Relaxed structures: P42/mnm MoO2(100) on R-3m B6P(10-11)

6 cells of MoO2(100) on 3 of B6P(10-11), with [001] along [1-10-1]; the film is strained by +0.1% and −3.5% in the plane and +1.1% along its normal. The learned potential PET-MAD placed the film on the substrate, for up to three pairs of terminations. DFT then relaxed up to 6 Å on each side of the interface, with the rest of the substrate held and the rest of the film rigid, and the same atoms of each slab alone.

The interface (144 B, 30 Mo, 60 O and 24 P atoms), relaxed in r2SCAN+rVV10:
258
Lattice="5.2341 0 0 0.2464 14.7149 0 0 0 44.8" pbc="T T F"
P 1.048 4.36 6.631
P 2.875 9.265 6.631
P 4.702 14.17 6.631
B 3.554 2.469 7.421
B 0.147 7.374 7.421
B 1.974 12.279 7.421
B 2.199 1.526 7.478
B 4.026 6.431 7.478
B 0.619 11.336 7.478
B 3.708 0.77 7.829
B 2.019 3.204 7.83
B 0.3 5.675 7.829
B 3.846 8.109 7.83
B 2.127 10.58 7.829
B 0.438 13.014 7.83
B 4.657 2.037 8.703
B 3.535 3.653 8.703
B 1.25 6.941 8.703
B 5.362 8.558 8.703
B 3.077 11.846 8.703
B 1.955 13.463 8.703
B 2.183 0.376 8.775
B 1.116 1.918 8.774
B 4.01 5.281 8.775
B 2.943 6.823 8.774
B 0.602 10.186 8.775
B 4.769 11.728 8.774
B 3.676 0.843 9.608
B 2.073 3.152 9.609
B 0.269 5.748 9.608
B 3.9 8.057 9.609
B 2.096 10.653 9.608
B 0.493 12.962 9.609
B 3.642 2.53 10.072
B 0.235 7.434 10.072
B 2.062 12.339 10.072
B 2.183 1.517 10.257
B 4.01 6.422 10.257
B 0.603 11.327 10.257
P 1.09 4.393 10.662
P 2.917 9.298 10.662
P 4.743 14.203 10.662
P 4.639 3.222 11.548
P 1.231 8.127 11.548
P 3.058 13.032 11.548
B 1.724 1.198 11.92
B 3.551 6.103 11.92
B 5.378 11.008 11.92
B 0.253 0.176 12.128
B 2.08 5.081 12.128
B 3.907 9.986 12.128
B 0.229 1.857 12.596
B 3.647 4.471 12.596
B 2.055 6.762 12.596
B 0.24 9.376 12.596
B 3.882 11.667 12.596
B 2.066 14.281 12.596
B 2.794 0.799 13.408
B 1.724 2.339 13.408
B 4.621 5.704 13.408
B 3.551 7.244 13.408
B 1.214 10.609 13.408
B 5.378 12.149 13.408
B 4.513 0.641 13.529
B 2.176 4.006 13.529
B 1.106 5.546 13.529
B 4.003 8.911 13.529
B 2.933 10.451 13.529
B 0.595 13.816 13.529
B 0.253 1.874 14.341
B 3.671 4.488 14.341
B 2.08 6.779 14.341
B 0.264 9.393 14.341
B 3.907 11.684 14.341
B 2.091 14.298 14.341
B 1.82 1.264 14.809
B 3.647 6.169 14.809
B 0.24 11.074 14.809
B 0.349 0.242 15.017
B 2.176 5.147 15.017
B 4.003 10.052 15.017
P 4.496 3.123 15.389
P 1.088 8.028 15.389
P 2.915 12.933 15.389
P 2.812 1.953 16.286
P 4.639 6.858 16.286
P 1.231 11.763 16.286
B 1.724 4.834 16.658
B 3.551 9.739 16.658
B 5.378 14.644 16.658
B 0.253 3.812 16.866
B 2.08 8.717 16.866
B 3.907 13.622 16.866
B 3.636 0.588 17.334
B 1.82 3.202 17.334
B 0.229 5.493 17.334
B 3.647 8.107 17.334
B 2.055 10.398 17.334
B 0.24 13.012 17.334
B 5.131 1.07 18.146
B 2.794 4.435 18.146
B 1.724 5.975 18.146
B 4.621 9.34 18.146
B 3.551 10.88 18.146
B 1.214 14.245 18.146
B 0.349 2.737 18.267
B 4.513 4.277 18.267
B 2.176 7.642 18.267
B 1.106 9.182 18.267
B 4.003 12.547 18.267
B 2.933 14.087 18.267
B 3.66 0.605 19.079
B 1.845 3.219 19.079
B 0.253 5.51 19.079
B 3.671 8.124 19.079
B 2.08 10.415 19.079
B 0.264 13.029 19.079
B 1.82 4.9 19.547
B 3.647 9.805 19.547
B 5.474 14.71 19.547
B 0.349 3.878 19.755
B 2.176 8.783 19.755
B 4.003 13.688 19.755
P 2.684 1.863 20.138
P 4.49 6.756 20.119
P 1.095 11.674 20.134
P 0.996 0.689 21.024
P 2.807 5.593 21.035
P 4.623 10.515 21.016
B 5.162 3.56 21.392
B 1.707 8.469 21.394
B 3.559 13.374 21.419
B 3.688 2.545 21.623
B 0.237 7.449 21.586
B 2.077 12.361 21.624
B 0.203 9.134 22.014
B 5.262 1.935 22.09
B 3.678 4.237 22.06
B 1.802 6.842 22.099
B 3.638 11.736 22.113
B 2.074 14.056 22.077
B 5.191 4.705 22.837
B 1.02 3.18 22.87
B 4.447 7.943 22.945
B 2.741 8.094 22.908
B 1.688 9.611 22.864
B 4.612 12.978 22.923
B 3.582 14.52 22.911
B 3.793 1.473 23.04
B 2.73 3.045 23.025
B 0.325 6.365 22.984
B 2.142 11.27 23.026
B 1.089 12.855 23.007
B 0.185 9.196 23.713
B 0.071 1.943 23.836
B 3.753 4.328 23.778
B 2.099 14.131 23.796
B 1.786 6.832 23.872
B 3.626 11.728 23.876
B 0.083 3.647 24.252
B 1.683 8.526 24.265
B 3.614 13.407 24.311
B 0.172 7.538 24.393
B 2.083 12.493 24.445
B 3.823 2.692 24.453
P 2.86 5.587 24.92
P 4.693 10.48 24.922
P 0.965 0.661 24.967
O 0.687 3.978 25.526
O 1.903 9.009 25.6
O 4.86 7.508 25.738
O 4.054 13.637 25.654
O 1.648 12.545 25.831
O 3.583 2.696 25.884
Mo 2.588 4.222 26.836
Mo 5.348 9.131 26.791
Mo 0.477 14.047 26.799
Mo 4.926 3.88 27.112
Mo 2.783 13.716 27.134
Mo 2.925 8.799 27.158
O 3.911 0.23 27.903
O 1.139 5.094 27.92
O 3.84 5.139 28.048
O 1.535 9.942 27.981
O 4.112 10.038 27.99
O 1.352 0.143 28.154
O 5.372 12.459 28.237
O 2.505 2.698 28.322
O 2.649 7.413 28.329
O 5.293 7.628 28.34
O 5.148 2.515 28.354
O 2.756 12.37 28.395
Mo 3.737 1.559 29.429
Mo 1.203 6.457 29.418
Mo 1.328 11.386 29.433
Mo 1.376 1.607 29.474
Mo 4.081 6.523 29.477
Mo 4.201 11.429 29.464
O 5.155 0.537 30.502
O 2.632 5.438 30.484
O 2.749 10.345 30.474
O 2.551 0.476 30.584
O 5.253 5.374 30.57
O 5.357 10.282 30.573
O 3.892 2.944 30.822
O 1.368 7.849 30.832
O 4.002 7.858 30.842
O 1.445 12.759 30.819
O 4.105 12.77 30.828
O 1.309 2.96 30.852
Mo 2.611 4.029 31.919
Mo 5.228 4.029 31.919
Mo 2.693 8.934 31.919
Mo 5.31 8.934 31.919
Mo 2.775 13.839 31.919
Mo 5.392 13.839 31.919
O 1.228 0.176 33.057
O 3.846 0.176 33.057
O 1.311 5.081 33.057
O 3.928 5.081 33.057
O 1.393 9.986 33.057
O 4.01 9.986 33.057
O 2.57 2.636 33.316
O 5.187 2.636 33.316
O 2.652 7.541 33.316
O 5.269 7.541 33.316
O 2.734 12.446 33.316
O 5.351 12.446 33.316
Mo 1.256 1.556 34.372
Mo 3.873 1.556 34.372
Mo 1.338 6.461 34.372
Mo 3.955 6.461 34.372
Mo 1.42 11.366 34.372
Mo 4.037 11.366 34.372
O 2.555 0.512 35.577
O 5.173 0.512 35.577
O 2.638 5.417 35.577
O 5.255 5.417 35.577
O 2.72 10.322 35.577
O 5.337 10.322 35.577
O 1.299 2.886 35.917
O 3.916 2.886 35.917
O 1.381 7.791 35.917
O 3.998 7.791 35.917
O 1.464 12.696 35.917
O 4.081 12.696 35.917
Mo 2.614 4.047 36.823
Mo 5.231 4.047 36.823
Mo 2.696 8.952 36.823
Mo 5.314 8.952 36.823
Mo 2.779 13.857 36.823
Mo 5.396 13.857 36.823
O 1.305 4.184 38.202
O 3.922 4.184 38.202
O 1.387 9.088 38.202
O 4.004 9.088 38.202
O 1.469 13.994 38.202
O 4.086 13.994 38.202

The strained slab of P42/mnm MoO2(100) alone (30 Mo and 60 O atoms), relaxed in r2SCAN+rVV10:
90
Lattice="5.2341 0 0 0.2464 14.7149 0 0 0 25.6" pbc="T T F"
O 1.549 3.847 6.589
O 4.129 3.845 6.587
O 1.586 8.749 6.586
O 4.254 8.755 6.587
O 1.676 13.658 6.586
O 4.33 13.658 6.588
Mo 0.219 4.164 7.931
Mo 2.917 9.049 7.919
Mo 3 13.973 7.93
Mo 2.837 4.091 7.976
Mo 0.301 9.012 7.986
Mo 0.384 13.903 7.974
O 1.424 0.509 8.664
O 4.097 0.505 8.674
O 1.563 5.411 8.673
O 4.122 5.415 8.663
O 1.618 10.316 8.673
O 4.23 10.316 8.666
O 0.189 2.878 9.235
O 2.888 7.782 9.244
O 2.971 12.676 9.223
O 2.806 2.751 9.282
O 0.271 7.658 9.275
O 0.353 12.572 9.29
Mo 1.38 1.681 10.358
Mo 4.221 1.687 10.361
Mo 1.684 6.592 10.361
Mo 4.08 6.586 10.359
Mo 1.766 11.497 10.36
Mo 4.163 11.49 10.358
O 2.791 0.589 11.317
O 0.255 5.491 11.317
O 0.339 10.395 11.322
O 0.175 0.506 11.396
O 2.874 5.41 11.395
O 2.956 10.319 11.394
O 1.501 2.996 11.741
O 4.156 3 11.744
O 1.613 7.904 11.744
O 4.209 7.899 11.742
O 1.706 12.813 11.741
O 4.28 12.807 11.739
Mo 0.22 4.103 12.816
Mo 2.837 4.103 12.816
Mo 0.302 9.008 12.816
Mo 2.919 9.008 12.816
Mo 0.384 13.913 12.816
Mo 3.001 13.913 12.816
O 1.454 0.25 13.955
O 4.071 0.25 13.955
O 1.536 5.155 13.955
O 4.153 5.155 13.955
O 1.619 10.06 13.955
O 4.236 10.06 13.955
O 0.178 2.71 14.214
O 2.795 2.71 14.214
O 0.26 7.615 14.214
O 2.877 7.615 14.214
O 0.343 12.52 14.214
O 2.96 12.52 14.214
Mo 1.482 1.63 15.27
Mo 4.099 1.63 15.27
Mo 1.564 6.535 15.27
Mo 4.181 6.535 15.27
Mo 1.646 11.44 15.27
Mo 4.263 11.44 15.27
O 0.164 0.586 16.475
O 2.781 0.586 16.475
O 0.246 5.491 16.475
O 2.863 5.491 16.475
O 0.328 10.396 16.475
O 2.946 10.396 16.475
O 1.525 2.96 16.814
O 4.142 2.96 16.814
O 1.607 7.865 16.814
O 4.224 7.865 16.814
O 1.689 12.77 16.814
O 4.306 12.77 16.814
Mo 0.223 4.121 17.721
Mo 2.84 4.121 17.721
Mo 0.305 9.026 17.721
Mo 2.922 9.026 17.721
Mo 0.387 13.931 17.721
Mo 3.004 13.931 17.721
O 1.531 4.257 19.099
O 4.148 4.257 19.099
O 1.613 9.162 19.099
O 4.23 9.162 19.099
O 1.695 14.067 19.099
O 4.312 14.067 19.099
